Relaxed point defects in Gd2FeN3 (Immm)

Each is one defect in a periodic cell, named by the atoms that it adds and removes. Nearby atoms may have rearranged, and its site needn't be the most stable one. Unless it was free, the lattice is the bulk crystal's, which may come from another functional.

One N vacancy (Fe12Gd24N35), relaxed in r2SCAN:
71
Lattice="-7.3815 6.9077 0 9.2141 1.713 6.1558 9.2141 1.713 -6.1558" pbc="T T T"
Gd 7.358 3.45 -4.333
Gd 3.677 6.854 -4.287
N 1.974 8.62 -4.259
N 5.538 5.154 -4.182
N 7.371 3.423 -1.977
N 11.051 3.449 -1.973
N 14.73 3.42 -1.977
N -0.019 3.462 -1.974
N 3.691 3.451 -1.973
N 0.003 6.91 -1.977
N 3.682 6.88 -1.973
N 7.362 6.906 -1.977
N 11.043 6.878 -1.973
Gd 1.842 1.763 -1.869
N -3.836 6.904 -1.897
Gd 5.538 1.729 -1.827
Gd 9.226 1.715 -1.83
Gd -1.839 5.166 -1.823
Gd 1.834 5.172 -1.826
Gd 5.53 5.161 -1.822
Gd 9.204 5.168 -1.822
Gd 12.899 5.157 -1.826
Gd 5.508 8.614 -1.83
Gd 9.195 8.601 -1.827
Fe -0.002 3.443 0
N 1.838 3.441 0
Fe 3.682 3.438 0
N 5.529 3.437 0
Fe 7.372 3.428 0
N 9.21 3.423 0
Fe 11.048 3.435 0
N 12.879 3.418 0
Fe 14.716 3.421 0
N 16.539 3.429 0
Fe 18.361 3.42 0
Fe -3.693 3.46 0
N -1.847 3.452 0
Fe -3.628 6.909 0
N -1.806 6.9 0
Fe 0.018 6.909 0
N 1.854 6.911 0
Fe 3.685 6.894 0
N 5.524 6.906 0
Fe 7.361 6.901 0
N 9.205 6.892 0
Fe 11.052 6.891 0
N 12.895 6.888 0
Gd 5.538 1.729 1.827
Gd 9.226 1.715 1.83
Gd -1.839 5.166 1.823
Gd 1.834 5.172 1.826
Gd 5.53 5.161 1.822
Gd 9.204 5.168 1.822
Gd 12.899 5.157 1.826
Gd 5.508 8.614 1.83
Gd 9.195 8.601 1.827
Gd 1.842 1.763 1.869
N -3.836 6.904 1.897
N 7.371 3.423 1.977
N 11.051 3.449 1.973
N 14.73 3.42 1.977
N -0.019 3.462 1.974
N 3.691 3.451 1.973
N 0.003 6.91 1.977
N 3.682 6.88 1.973
N 7.362 6.906 1.977
N 11.043 6.878 1.973
N 5.538 5.154 4.182
Gd 7.358 3.45 4.333
Gd 3.677 6.854 4.287
N 1.974 8.62 4.259
